Relaxed structures from a DFT study of an adlayer of ScCp on Al/Sc-terminated Al3Sc(111)

They can include metastable forms and reference structures, such as a clean host or a free molecule. Learned potentials proposed many of the starting structures, and made any amorphous part.

A slab (Al84C25H25Sc33), relaxed in rev-vdW-DF2 with the first 56 atoms held:
167
Lattice="15.3199 0 0 -7.66 13.2674 0 0 0 27.5" pbc="T T F"
Sc 0 0 6
Al 7.66 0 6
Al 2.736 0.948 6
Al 10.396 0.948 6
Sc 5.471 1.895 6
Al 13.131 1.895 6
Al 0.547 2.843 6
Al 8.207 2.843 6
Al 3.283 3.791 6
Sc 10.943 3.791 6
Al -1.641 4.738 6
Al 6.019 4.738 6
Sc 1.094 5.686 6
Al 8.754 5.686 6
Al -3.83 6.634 6
Al 3.83 6.634 6
Al -1.094 7.581 6
Sc 6.566 7.581 6
Al 1.641 8.529 6
Al 9.301 8.529 6
Sc -3.283 9.477 6
Al 4.377 9.477 6
Al -0.547 10.424 6
Al 7.113 10.424 6
Al -5.471 11.372 6
Sc 2.189 11.372 6
Al -2.736 12.32 6
Al 4.924 12.32 6
Al 6.019 0.316 8.364
Al 13.678 0.316 8.364
Al 1.094 1.264 8.364
Sc 8.754 1.264 8.364
Al 3.83 2.211 8.364
Al 11.49 2.211 8.364
Sc -1.094 3.159 8.364
Al 6.566 3.159 8.364
Al 1.641 4.107 8.364
Al 9.301 4.107 8.364
Sc 4.377 5.054 8.364
Al 12.037 5.054 8.364
Al -0.547 6.002 8.364
Al 7.113 6.002 8.364
Al 2.189 6.95 8.364
Sc 9.848 6.95 8.364
Al -2.736 7.897 8.364
Al 4.924 7.897 8.364
Sc 0 8.845 8.364
Al 7.66 8.845 8.364
Al -4.924 9.793 8.364
Al 2.736 9.793 8.364
Al -2.189 10.74 8.364
Sc 5.471 10.74 8.364
Al 0.547 11.688 8.364
Al 8.207 11.688 8.364
Sc -4.377 12.636 8.364
Al 3.283 12.636 8.364
Sc 12.04 0.638 10.706
Sc 2.183 2.54 10.694
Al 9.848 2.519 10.75
Sc 7.668 4.439 10.698
Sc -2.179 6.305 10.706
Sc 3.278 8.209 10.712
Sc 8.742 10.114 10.707
Al 4.372 0.647 10.761
Al -0.557 1.589 10.778
Al 7.113 1.592 10.76
Al 4.931 3.49 10.775
Al 12.624 3.471 10.789
Al -0.019 4.409 10.778
Al 2.767 5.372 10.765
Al 10.405 5.404 10.784
Al 5.471 6.321 10.796
Al 0.535 7.283 10.784
Al 8.225 7.27 10.774
Al -4.364 8.197 10.786
Al -1.633 9.145 10.787
Al 6.001 9.179 10.789
Al 1.086 10.09 10.783
Al -3.836 11.062 10.763
Al 3.845 11.054 10.801
Sc -1.095 12.01 10.766
Al 6.535 12.001 10.786
Al -6.011 12.952 10.75
Al 1.643 12.966 10.762
Al 7.708 0.077 13.128
Al 10.494 0.943 13.144
Al 2.722 1.002 13.068
Al 8.209 2.929 13.079
Al 3.235 3.743 13.134
Sc 10.946 3.765 13.119
Sc 1.136 5.681 13.113
Al 9.377 8.428 13.096
Al -0.498 10.273 13.123
Al 6.965 10.454 13.126
Al -5.516 11.303 13.12
Al -2.883 12.375 13.076
Sc 5.492 1.892 13.21
Al 13.175 1.906 13.248
Al 0.503 2.875 13.154
Al 6.109 4.758 13.19
Al 8.803 5.703 13.169
Al 3.831 6.724 13.18
Sc 6.595 7.62 13.196
Al 1.637 8.526 13.243
Sc -3.271 9.524 13.2
Sc 2.14 11.413 13.153
Sc -7.614 13.244 13.161
Al -1.635 4.725 13.281
Al -3.799 6.617 13.279
Al -1.08 7.537 13.257
Al 4.33 9.518 13.267
Al 4.92 12.332 13.278
Sc -1.239 11.928 15.242
H -0.157 0.638 15.371
Sc 8.841 1.475 15.373
Sc 4.297 5.013 15.387
Sc 8.548 9.917 15.396
Sc -4.688 12.682 15.415
H 6.805 7.2 15.641
C 0.725 0.386 15.984
H 1.846 2.314 15.996
H 9.471 6.936 15.968
H -2.339 9.02 16.044
H 10.733 3.968 16.074
C 7.45 7.867 16.23
C 1.701 1.32 16.415
H 1.765 6.565 16.5
C 8.842 7.681 16.453
C -2.051 9.951 16.534
C 10.158 3.196 16.591
H 11.644 1.538 16.812
H 8.161 4.17 16.849
H 4.127 7.816 16.784
H -4.015 10.951 16.784
H 7.773 11.686 16.839
C -6.785 12.467 16.761
C 2.675 6.121 16.901
H 0.127 9.648 16.916
C -2.919 11.034 16.858
C 10.646 1.928 17.004
C 8.811 3.315 17.026
C -0.761 10.269 17.019
C 3.921 6.784 17.06
C 7.007 8.928 17.069
H 5.99 9.312 17.131
H 2.041 4.034 17.388
C 2.824 4.787 17.36
C 9.264 8.64 17.407
C 2.452 0.719 17.457
C 4.844 5.858 17.616
C -0.824 11.545 17.644
C -2.16 12.014 17.564
C 9.598 1.257 17.686
C 8.462 2.117 17.701
C -5.721 12.685 17.686
C 4.167 4.62 17.797
H -5.046 8.748 17.8
C 8.126 9.397 17.8
H 5.886 6.063 17.861
H 3.275 1.188 17.996
H -2.535 12.944 17.985
H 9.663 0.266 18.131
H 0.002 12.063 18.127
H 7.498 1.898 18.158
H 4.599 3.712 18.216
H -5.373 11.983 18.441
H 8.111 10.189 18.546

A slab (Al84C25H25Sc33), relaxed in rev-vdW-DF2 with the first 56 atoms held:
167
Lattice="15.3199 0 0 -7.66 13.2674 0 0 0 27.5" pbc="T T F"
Sc 0 0 6
Al 7.66 0 6
Al 2.736 0.948 6
Al 10.396 0.948 6
Sc 5.471 1.895 6
Al 13.131 1.895 6
Al 0.547 2.843 6
Al 8.207 2.843 6
Al 3.283 3.791 6
Sc 10.943 3.791 6
Al -1.641 4.738 6
Al 6.019 4.738 6
Sc 1.094 5.686 6
Al 8.754 5.686 6
Al -3.83 6.634 6
Al 3.83 6.634 6
Al -1.094 7.581 6
Sc 6.566 7.581 6
Al 1.641 8.529 6
Al 9.301 8.529 6
Sc -3.283 9.477 6
Al 4.377 9.477 6
Al -0.547 10.424 6
Al 7.113 10.424 6
Al -5.471 11.372 6
Sc 2.189 11.372 6
Al -2.736 12.32 6
Al 4.924 12.32 6
Al 6.019 0.316 8.364
Al 13.678 0.316 8.364
Al 1.094 1.264 8.364
Sc 8.754 1.264 8.364
Al 3.83 2.211 8.364
Al 11.49 2.211 8.364
Sc -1.094 3.159 8.364
Al 6.566 3.159 8.364
Al 1.641 4.107 8.364
Al 9.301 4.107 8.364
Sc 4.377 5.054 8.364
Al 12.037 5.054 8.364
Al -0.547 6.002 8.364
Al 7.113 6.002 8.364
Al 2.189 6.95 8.364
Sc 9.848 6.95 8.364
Al -2.736 7.897 8.364
Al 4.924 7.897 8.364
Sc 0 8.845 8.364
Al 7.66 8.845 8.364
Al -4.924 9.793 8.364
Al 2.736 9.793 8.364
Al -2.189 10.74 8.364
Sc 5.471 10.74 8.364
Al 0.547 11.688 8.364
Al 8.207 11.688 8.364
Sc -4.377 12.636 8.364
Al 3.283 12.636 8.364
Sc 12.062 0.64 10.681
Sc 2.183 2.528 10.708
Sc -2.182 6.33 10.68
Sc 3.284 8.224 10.731
Sc 8.755 10.128 10.727
Al 3.839 11.057 10.748
Sc -1.102 12.006 10.717
Al 4.363 0.622 10.798
Al -0.545 1.627 10.788
Al 7.131 1.557 10.763
Al 9.869 2.521 10.76
Al 4.912 3.487 10.777
Al 12.61 3.489 10.8
Al -0.01 4.416 10.814
Sc 7.679 4.41 10.771
Al 2.752 5.362 10.777
Al 10.407 5.374 10.758
Al 5.474 6.309 10.77
Al 0.538 7.286 10.766
Al 8.207 7.275 10.773
Al -4.397 8.212 10.752
Al -1.617 9.17 10.781
Al 6.019 9.173 10.783
Al 1.076 10.114 10.768
Al -3.837 11.089 10.788
Al 6.564 11.989 10.765
Al -5.986 12.964 10.787
Al 1.637 12.953 10.756
Al 10.5 0.962 13.045
Al 4.96 12.375 13.039
Sc 0.006 0.021 13.104
Sc 5.521 1.906 13.145
Al 8.272 2.679 13.083
Al 5.904 4.738 13.127
Al 8.802 5.778 13.138
Al 3.856 6.523 13.089
Al -3.732 6.623 13.065
Al 1.494 8.6 13.078
Sc -3.316 9.458 13.119
Al 13.177 1.962 13.245
Al 3.259 3.758 13.242
Sc 10.889 3.82 13.195
Sc 1.126 5.749 13.167
Al -1.105 7.598 13.181
Sc 6.553 7.579 13.197
Al 9.277 8.611 13.156
Al 4.38 9.489 13.178
Al 7.124 10.46 13.202
Al -5.451 11.431 13.242
Sc 2.212 11.394 13.181
Al -0.065 13.162 13.201
Al 2.752 0.956 13.285
Al 0.551 2.877 13.291
Al -1.614 4.748 13.267
Al -0.597 10.411 13.256
Al -2.766 12.319 13.288
Sc 7.658 4.271 15.253
Sc 3.055 7.979 15.311
Sc 8.999 1.003 15.415
Sc 10.128 7.038 15.375
H 2.663 11.247 15.417
Sc 5.268 10.95 15.465
H 11.994 0.19 15.635
H 0.68 5.761 15.676
H -2.702 8.938 16.049
C 2.514 12.165 16.026
H 7.897 9.379 16.147
C 1.305 6.463 16.243
C 3.444 13.232 16.235
H 4.973 2.9 16.296
H 0.057 8.321 16.257
C 0.94 7.788 16.606
C -3.457 8.357 16.581
C 5.9 3.282 16.722
C 7.102 9.867 16.706
H 3.044 5.192 16.833
H -2.47 6.358 16.792
H 7.12 1.43 16.901
C 2.52 6.143 16.907
H -5.11 9.835 16.871
H 7.85 11.968 16.902
C 7.082 2.524 16.966
C -3.324 7.003 16.993
H 5.652 8.199 17.041
C -4.719 8.831 17.025
C 1.472 12.3 16.986
H 5.428 5.429 17.107
C 7.074 11.231 17.101
H 0.614 11.637 17.081
C 6.135 4.604 17.165
C 5.902 9.253 17.154
C 10.613 0.765 17.296
C 1.94 8.296 17.471
C 8.043 3.387 17.571
H 11.094 1.663 17.681
C 7.461 4.676 17.676
C 10.814 6.639 17.688
C 2.92 7.275 17.66
C 9.946 7.769 17.703
C 9.398 0.188 17.759
C 5.128 10.241 17.826
C 5.856 11.459 17.796
H 9.035 3.109 17.922
H 1.945 9.284 17.927
H 7.936 5.555 18.105
H 10.613 5.669 18.138
H 8.964 7.828 18.172
H 5.529 12.404 18.224
H 3.797 7.343 18.301
H 4.158 10.095 18.295
H 8.778 0.568 18.569

A slab (Al84C30H30Sc34), relaxed in rev-vdW-DF2 with the first 56 atoms held:
178
Lattice="15.3199 0 0 -7.66 13.2674 0 0 0 27.5" pbc="T T F"
Sc 0 0 6
Al 7.66 0 6
Al 2.736 0.948 6
Al 10.396 0.948 6
Sc 5.471 1.895 6
Al 13.131 1.895 6
Al 0.547 2.843 6
Al 8.207 2.843 6
Al 3.283 3.791 6
Sc 10.943 3.791 6
Al -1.641 4.738 6
Al 6.019 4.738 6
Sc 1.094 5.686 6
Al 8.754 5.686 6
Al -3.83 6.634 6
Al 3.83 6.634 6
Al -1.094 7.581 6
Sc 6.566 7.581 6
Al 1.641 8.529 6
Al 9.301 8.529 6
Sc -3.283 9.477 6
Al 4.377 9.477 6
Al -0.547 10.424 6
Al 7.113 10.424 6
Al -5.471 11.372 6
Sc 2.189 11.372 6
Al -2.736 12.32 6
Al 4.924 12.32 6
Al 6.019 0.316 8.364
Al 13.678 0.316 8.364
Al 1.094 1.264 8.364
Sc 8.754 1.264 8.364
Al 3.83 2.211 8.364
Al 11.49 2.211 8.364
Sc -1.094 3.159 8.364
Al 6.566 3.159 8.364
Al 1.641 4.107 8.364
Al 9.301 4.107 8.364
Sc 4.377 5.054 8.364
Al 12.037 5.054 8.364
Al -0.547 6.002 8.364
Al 7.113 6.002 8.364
Al 2.189 6.95 8.364
Sc 9.848 6.95 8.364
Al -2.736 7.897 8.364
Al 4.924 7.897 8.364
Sc 0 8.845 8.364
Al 7.66 8.845 8.364
Al -4.924 9.793 8.364
Al 2.736 9.793 8.364
Al -2.189 10.74 8.364
Sc 5.471 10.74 8.364
Al 0.547 11.688 8.364
Al 8.207 11.688 8.364
Sc -4.377 12.636 8.364
Al 3.283 12.636 8.364
Sc 12.051 0.624 10.69
Sc 2.19 2.528 10.689
Sc 7.657 4.437 10.716
Sc -2.193 6.315 10.732
Sc 3.286 8.218 10.71
Sc 8.739 10.104 10.703
Al 4.372 0.643 10.765
Al -0.554 1.591 10.771
Al 7.119 1.594 10.772
Al 9.856 2.53 10.766
Al 4.92 3.479 10.78
Al 12.599 3.457 10.761
Al 0 4.409 10.76
Al 2.743 5.372 10.792
Al 10.397 5.38 10.765
Al 5.449 6.311 10.772
Al 0.548 7.287 10.783
Al 8.216 7.27 10.766
Al -4.376 8.216 10.773
Al -1.627 9.168 10.784
Al 6.001 9.178 10.785
Al 1.088 10.099 10.79
Al -3.836 11.053 10.764
Al 3.854 11.053 10.794
Sc -1.093 12.027 10.775
Al 6.546 11.982 10.786
Al -5.998 12.939 10.753
Al 1.65 12.971 10.755
Al 7.734 0.089 13.14
Al 2.711 1.016 13.083
Al 10.513 0.959 13.09
Al 0.533 2.825 13.133
Al 8.219 2.911 13.141
Al -1.593 4.573 13.055
Al 6.056 4.719 13.146
Al 8.724 5.67 13.12
Sc 6.546 7.557 13.14
Al -1.003 7.659 13.112
Al 9.259 8.561 13.143
Al -5.55 11.282 13.122
Al -2.913 12.352 13.096
Sc -7.608 13.239 13.148
Sc 5.48 1.868 13.22
Al 13.182 1.856 13.222
Al 3.219 3.749 13.186
Sc 10.966 3.82 13.189
Sc 1.061 5.686 13.204
Al -3.835 6.648 13.158
Al 3.776 6.741 13.173
Al 1.665 8.565 13.243
Sc -3.271 9.483 13.212
Al -0.493 10.348 13.151
Al 7.052 10.408 13.209
Sc 2.17 11.432 13.151
Al 4.368 9.517 13.286
Al 4.955 12.304 13.255
Sc -1.927 6.145 15.294
Sc -1.263 12.039 15.269
H 14.955 0.333 15.37
Sc 9.013 1.349 15.387
Sc 4.385 5.101 15.383
Sc 9.788 6.95 15.403
Sc -4.793 12.693 15.422
H 1.171 5.27 15.672
C 0.527 0.145 15.994
H 1.462 2.171 16.099
H 11.516 3.148 16.191
H -1.969 9.113 16.184
C 0.265 5.495 16.253
H -0.698 3.478 16.431
H 11.86 0.491 16.473
C 1.409 1.152 16.476
H 7.881 11.292 16.61
H 4.654 2.285 16.738
C 10.823 2.463 16.684
C -0.678 4.532 16.706
H 0.468 7.681 16.667
C -1.859 10.082 16.669
H -3.961 10.81 16.735
C -6.893 12.224 16.735
C 11.012 1.065 16.842
C -0.07 6.749 16.831
H 9.412 9.708 16.834
H 7.262 8.107 16.851
C -2.899 11.03 16.884
H 6.751 3.93 17.035
C 4.605 3.319 17.081
C 8.271 7.818 17.141
C 9.408 8.666 17.141
C 5.714 4.19 17.24
H 0.318 10.144 17.177
C -0.66 10.623 17.194
C 9.59 2.812 17.294
H 9.165 3.811 17.336
H 2.407 3.667 17.393
C 3.426 4.044 17.404
C 9.892 0.549 17.543
C 2.21 0.579 17.492
C -1.608 5.194 17.545
C -2.336 12.159 17.547
C 8.691 6.532 17.575
C -1.234 6.568 17.622
C 10.529 7.908 17.566
C 5.222 5.457 17.656
H 8.05 5.664 17.7
H -3.779 8.285 17.692
C -0.95 11.91 17.722
C -5.849 12.485 17.653
C 9.007 1.629 17.822
C 3.807 5.364 17.759
C 10.085 6.584 17.833
H 2.091 12.775 17.826
H 5.815 6.343 17.872
H -2.869 13.035 17.909
H 2.96 1.104 18.08
H -2.445 4.724 18.057
H 3.13 6.162 18.058
H 10.697 5.762 18.198
H -1.73 7.336 18.211
H -0.249 12.571 18.222
H 8.064 1.575 18.364
H -5.445 11.785 18.382

A slab (Al84C30H30Sc34), relaxed in rev-vdW-DF2 with the first 56 atoms held:
178
Lattice="15.3199 0 0 -7.66 13.2674 0 0 0 27.5" pbc="T T F"
Sc 0 0 6
Al 7.66 0 6
Al 2.736 0.948 6
Al 10.396 0.948 6
Sc 5.471 1.895 6
Al 13.131 1.895 6
Al 0.547 2.843 6
Al 8.207 2.843 6
Al 3.283 3.791 6
Sc 10.943 3.791 6
Al -1.641 4.738 6
Al 6.019 4.738 6
Sc 1.094 5.686 6
Al 8.754 5.686 6
Al -3.83 6.634 6
Al 3.83 6.634 6
Al -1.094 7.581 6
Sc 6.566 7.581 6
Al 1.641 8.529 6
Al 9.301 8.529 6
Sc -3.283 9.477 6
Al 4.377 9.477 6
Al -0.547 10.424 6
Al 7.113 10.424 6
Al -5.471 11.372 6
Sc 2.189 11.372 6
Al -2.736 12.32 6
Al 4.924 12.32 6
Al 6.019 0.316 8.364
Al 13.678 0.316 8.364
Al 1.094 1.264 8.364
Sc 8.754 1.264 8.364
Al 3.83 2.211 8.364
Al 11.49 2.211 8.364
Sc -1.094 3.159 8.364
Al 6.566 3.159 8.364
Al 1.641 4.107 8.364
Al 9.301 4.107 8.364
Sc 4.377 5.054 8.364
Al 12.037 5.054 8.364
Al -0.547 6.002 8.364
Al 7.113 6.002 8.364
Al 2.189 6.95 8.364
Sc 9.848 6.95 8.364
Al -2.736 7.897 8.364
Al 4.924 7.897 8.364
Sc 0 8.845 8.364
Al 7.66 8.845 8.364
Al -4.924 9.793 8.364
Al 2.736 9.793 8.364
Al -2.189 10.74 8.364
Sc 5.471 10.74 8.364
Al 0.547 11.688 8.364
Al 8.207 11.688 8.364
Sc -4.377 12.636 8.364
Al 3.283 12.636 8.364
Sc 12.052 0.622 10.689
Sc 2.191 2.526 10.69
Sc 7.658 4.435 10.716
Sc -2.191 6.313 10.732
Sc 3.287 8.216 10.711
Sc 8.74 10.102 10.704
Al 4.373 0.641 10.766
Al -0.553 1.59 10.772
Al 7.119 1.592 10.772
Al 9.857 2.529 10.766
Al 4.921 3.477 10.779
Al 12.6 3.456 10.761
Al 0.001 4.408 10.759
Al 2.744 5.37 10.793
Al 10.398 5.379 10.765
Al 5.45 6.31 10.772
Al 0.548 7.286 10.784
Al 8.218 7.269 10.767
Al -4.375 8.214 10.774
Al -1.626 9.166 10.784
Al 6.002 9.176 10.786
Al 1.09 10.098 10.789
Al -3.835 11.051 10.764
Al 3.855 11.052 10.794
Sc -1.092 12.025 10.774
Al 6.547 11.981 10.786
Al -5.997 12.937 10.753
Al 1.651 12.969 10.754
Al 7.732 0.085 13.139
Al 2.712 1.014 13.087
Al 10.516 0.957 13.089
Al 0.534 2.821 13.135
Al 8.221 2.907 13.144
Al -1.591 4.57 13.053
Al 6.058 4.717 13.141
Al 8.725 5.666 13.12
Sc 6.548 7.555 13.14
Al -1.003 7.655 13.116
Al 9.262 8.557 13.149
Al -0.491 10.344 13.148
Al -5.548 11.279 13.121
Al -2.91 12.351 13.095
Sc -7.607 13.235 13.147
Sc 5.48 1.868 13.219
Al 13.183 1.853 13.224
Al 3.219 3.747 13.184
Sc 10.968 3.818 13.188
Sc 1.063 5.683 13.204
Al -3.83 6.646 13.159
Al 3.777 6.736 13.179
Al 1.665 8.562 13.245
Sc -3.269 9.483 13.212
Al 7.053 10.405 13.207
Sc 2.17 11.43 13.152
Al 4.369 9.515 13.287
Al 4.956 12.302 13.255
Sc -1.919 6.131 15.298
Sc -1.26 12.03 15.268
H 14.942 0.279 15.369
Sc 9.014 1.333 15.386
Sc 4.397 5.083 15.383
Sc 9.795 6.935 15.406
Sc -4.788 12.685 15.422
H 1.18 5.253 15.67
C 0.518 0.102 15.99
H 1.42 2.142 16.113
H 11.563 3.039 16.225
H -1.869 9.09 16.197
C 0.274 5.473 16.253
H -0.689 3.454 16.411
C 1.382 1.119 16.483
H 11.795 0.375 16.553
H 7.903 11.24 16.59
H 4.694 2.254 16.714
C 10.834 2.391 16.713
C -0.669 4.505 16.696
H 0.477 7.655 16.688
C -1.814 10.067 16.676
H -3.944 10.712 16.655
C -6.885 12.18 16.723
C -0.061 6.721 16.842
C 10.963 0.988 16.894
H 7.283 8.084 16.884
H 9.433 9.684 16.855
C -2.898 10.972 16.851
H 6.776 3.917 17.024
C 4.635 3.285 17.064
C 5.737 4.165 17.231
C 8.295 7.793 17.164
C 9.431 8.641 17.156
H 0.343 10.223 17.245
C -0.653 10.664 17.227
C 9.601 2.796 17.288
H 9.214 3.811 17.303
H 2.434 3.61 17.377
C 3.45 3.996 17.393
C 2.19 0.552 17.495
C -1.599 5.16 17.54
C -2.401 12.131 17.512
C 9.807 0.526 17.573
C -1.225 6.533 17.63
C 8.718 6.506 17.588
C 10.557 7.882 17.568
C -5.846 12.45 17.645
C 5.232 5.423 17.659
H 8.078 5.638 17.719
H -3.751 8.259 17.686
C -1.011 11.943 17.729
C 8.958 1.644 17.816
C 3.818 5.316 17.76
C 10.115 6.557 17.834
H 5.818 6.312 17.882
H 1.957 12.763 17.867
H -2.979 12.985 17.858
H -2.436 4.685 18.049
H 2.931 1.086 18.088
H 3.134 6.105 18.066
H 10.73 5.734 18.192
H -1.721 7.295 18.227
H -0.355 12.64 18.242
H 8 1.634 18.333
H -5.43 11.749 18.367

A slab (Al84C30H30Sc34), relaxed in rev-vdW-DF2 with the first 56 atoms held:
178
Lattice="15.3199 0 0 -7.66 13.2674 0 0 0 27.5" pbc="T T F"
Sc 0 0 6
Al 7.66 0 6
Al 2.736 0.948 6
Al 10.396 0.948 6
Sc 5.471 1.895 6
Al 13.131 1.895 6
Al 0.547 2.843 6
Al 8.207 2.843 6
Al 3.283 3.791 6
Sc 10.943 3.791 6
Al -1.641 4.738 6
Al 6.019 4.738 6
Sc 1.094 5.686 6
Al 8.754 5.686 6
Al -3.83 6.634 6
Al 3.83 6.634 6
Al -1.094 7.581 6
Sc 6.566 7.581 6
Al 1.641 8.529 6
Al 9.301 8.529 6
Sc -3.283 9.477 6
Al 4.377 9.477 6
Al -0.547 10.424 6
Al 7.113 10.424 6
Al -5.471 11.372 6
Sc 2.189 11.372 6
Al -2.736 12.32 6
Al 4.924 12.32 6
Al 6.019 0.316 8.364
Al 13.678 0.316 8.364
Al 1.094 1.264 8.364
Sc 8.754 1.264 8.364
Al 3.83 2.211 8.364
Al 11.49 2.211 8.364
Sc -1.094 3.159 8.364
Al 6.566 3.159 8.364
Al 1.641 4.107 8.364
Al 9.301 4.107 8.364
Sc 4.377 5.054 8.364
Al 12.037 5.054 8.364
Al -0.547 6.002 8.364
Al 7.113 6.002 8.364
Al 2.189 6.95 8.364
Sc 9.848 6.95 8.364
Al -2.736 7.897 8.364
Al 4.924 7.897 8.364
Sc 0 8.845 8.364
Al 7.66 8.845 8.364
Al -4.924 9.793 8.364
Al 2.736 9.793 8.364
Al -2.189 10.74 8.364
Sc 5.471 10.74 8.364
Al 0.547 11.688 8.364
Al 8.207 11.688 8.364
Sc -4.377 12.636 8.364
Al 3.283 12.636 8.364
Sc 12.058 0.632 10.688
Sc 2.184 2.529 10.711
Sc -2.18 6.327 10.682
Al -4.396 8.213 10.749
Sc 3.285 8.223 10.724
Sc 8.759 10.121 10.731
Sc -1.104 12.005 10.714
Al 4.362 0.621 10.8
Al -0.54 1.61 10.769
Al 7.131 1.559 10.764
Al 9.866 2.525 10.76
Al 4.915 3.49 10.781
Al 12.593 3.487 10.772
Al -0.002 4.423 10.794
Sc 7.676 4.412 10.771
Al 2.751 5.368 10.776
Al 10.402 5.366 10.752
Al 5.474 6.308 10.775
Al 0.543 7.283 10.766
Al 8.211 7.272 10.78
Al -1.617 9.171 10.779
Al 6.022 9.171 10.777
Al 1.075 10.11 10.768
Al -3.839 11.092 10.788
Al 3.839 11.053 10.75
Al 6.572 11.987 10.771
Al 1.633 12.948 10.756
Al -5.994 12.96 10.791
Al 10.464 0.941 13.042
Al -3.755 6.647 13.025
Al 4.944 12.344 13.047
Sc -0.006 0.047 13.145
Sc 5.534 1.906 13.148
Al 13.096 1.875 13.122
Al 8.276 2.685 13.083
Al 5.918 4.745 13.143
Al 8.804 5.775 13.144
Al 3.857 6.526 13.095
Al 1.497 8.594 13.08
Sc -3.319 9.467 13.121
Al 0.639 2.861 13.2
Al 3.293 3.766 13.216
Sc 10.91 3.817 13.229
Al -1.648 4.84 13.17
Sc 1.115 5.734 13.199
Al -1.106 7.617 13.166
Sc 6.552 7.59 13.201
Al 9.284 8.602 13.182
Al 4.37 9.479 13.152
Al 7.138 10.464 13.2
Sc 2.202 11.381 13.185
Al -0.069 13.162 13.19
Al 2.773 0.948 13.268
Al -0.598 10.411 13.25
Al -5.454 11.434 13.252
Al -2.765 12.318 13.288
Sc 7.688 4.261 15.267
Sc 3.066 7.997 15.319
Sc 8.961 0.993 15.425
Sc -1.151 3.13 15.384
Sc 10.194 6.972 15.382
Sc 5.305 10.847 15.442
H 2.553 11.182 15.411
H 0.78 5.666 15.545
H 11.901 0.082 15.719
H -2.741 9.011 16.049
C 2.386 12.095 16.02
C 1.368 6.39 16.132
H 0.025 8.181 16.177
H 7.853 9.155 16.154
H 4.942 2.974 16.259
C 3.335 13.127 16.295
C 0.92 7.676 16.539
H 0.601 0.832 16.649
C -3.465 8.393 16.584
C 5.879 3.309 16.703
H 3.151 5.182 16.737
C 7.041 9.625 16.704
H 7.02 1.406 16.843
C 2.569 6.096 16.835
H -2.372 6.454 16.803
C 7.027 2.499 16.938
H 1.603 3.309 16.908
H 5.55 7.97 16.862
H -5.196 9.78 16.862
C 1.307 12.236 16.937
C 0.054 1.702 17.008
C -3.258 7.053 17.006
C -4.752 8.8 17.024
C 5.803 9.014 17.045
H 0.428 11.594 16.978
C 0.585 3.011 17.143
H 5.49 5.464 17.139
H 7.831 11.68 17.098
C 6.165 4.611 17.178
C 7.023 10.957 17.194
C 10.481 0.648 17.356
H 13.33 0.891 17.418
C 14.012 1.736 17.408
C 1.861 8.192 17.462
C 8.019 3.308 17.568
C -0.448 3.858 17.626
C 7.488 4.618 17.698
C 10.9 6.628 17.702
C 2.879 7.21 17.651
C 9.973 7.709 17.71
C 5.017 9.975 17.744
C 9.232 0.093 17.752
H 10.964 1.524 17.785
C -1.621 3.07 17.786
H -0.352 4.921 17.84
C 5.774 11.171 17.836
H 8.993 2.983 17.923
H 1.798 9.16 17.958
H 12.736 3.429 18.15
H 7.995 5.466 18.152
H 10.748 5.649 18.156
H 8.989 7.716 18.177
H 4.026 9.823 18.163
H 3.729 7.292 18.327
H 5.451 12.084 18.332
H 8.591 0.47 18.547
